Relaxed crystal structures

BiTeBrO2(TeO3) (Cm), relaxed in r2SCAN+rVV10:
{"group": "Cm", "cell": {"a": 6.456, "b": 5.913, "c": 8.741, "beta": 95.63}, "sites": [["Bi", "2a", 0, 0, 0], ["Te", "2a", 0.4047, 0, 0.7739], ["Te", "2a", 0.5075, 0, 0.2502], ["Br", "2a", 0.7863, 0, 0.4968], ["O", "2a", 0.3407, 0, 0.9877], ["O", "4b", 0.0919, 0.2593, 0.8188], ["O", "4b", 0.1542, 0.2608, 0.1733]]}

Bi2AcO4Br (P4/mmm), relaxed in r2SCAN+rVV10:
{"group": "P4/mmm", "cell": {"a": 4.007, "c": 9.4}, "sites": [["Ac", "1a", 0, 0, 0], ["Bi", "2h", 0.5, 0.5, 0.281], ["O", "4i", 0, 0.5, 0.1699], ["Br", "1b", 0, 0, 0.5]]}

La4BiO4Br (Cmmm), relaxed in r2SCAN+rVV10:
{"group": "Cmmm", "cell": {"a": 5.812, "b": 13.076, "c": 5.831}, "sites": [["Bi", "2a", 0, 0, 0], ["Br", "2c", 0.5, 0, 0.5], ["La", "4i", 0, 0.3387, 0], ["La", "4j", 0, 0.1568, 0.5], ["O", "8m", 0.25, 0.25, 0.2555]]}

La4BiO4Br (C2/m), relaxed in r2SCAN+rVV10:
{"group": "C2/m", "cell": {"a": 13.811, "b": 4.122, "c": 8.26, "beta": 108.99}, "sites": [["Bi", "2a", 0, 0, 0], ["Br", "2c", 0, 0, 0.5], ["La", "4i", 0.164, 0.5, 0.3176], ["La", "4i", 0.1545, 0.5, 0.8345], ["O", "4i", 0.2564, 0.5, 0.1267], ["O", "4i", 0.2398, 0.5, 0.6209]]}

BiAc4O4Br (Cmmm), relaxed in r2SCAN+rVV10:
{"group": "Cmmm", "cell": {"a": 5.985, "b": 13.579, "c": 6.008}, "sites": [["Bi", "2a", 0, 0, 0], ["Br", "2c", 0.5, 0, 0.5], ["Ac", "4i", 0, 0.3405, 0], ["Ac", "4j", 0, 0.155, 0.5], ["O", "8m", 0.25, 0.25, 0.2558]]}
